Relaxed point defects in Pr5Pt2Bi (I4/mcm)

Each is one defect in a periodic cell, named by the atoms that it adds and removes. Nearby atoms may have rearranged, and its site needn't be the most stable one. Unless it was free, the lattice is the bulk crystal's, which may come from another functional.

One interstitial H atom (Bi2HPr10Pt4), relaxed in r2SCAN with the lattice free:
17
Lattice="-8.1694 0 0 4.0847 4.0847 7.1061 16.3388 16.3387 14.2122" pbc="T T T"
Pr -5.346 1.161 1.916
Bi -4.087 3.987 3.552
H -0.002 3.987 3.552
Pr -1.271 5.255 5.157
Pt 1.132 5.121 7.088
Pt 5.217 6.936 7.123
Pr -0.002 8.071 7.105
Pr 2.814 6.803 9.054
Pr 5.351 9.34 9.054
Bi 4.082 12.156 10.658
Pr 6.908 10.897 12.295
Pr 9.426 13.415 12.295
Pt 7.032 13.291 14.229
Pt 11.117 15.106 14.194
Pr 8.167 16.241 14.212
Pr 13.511 14.981 16.128
Pr 17.605 19.057 19.369
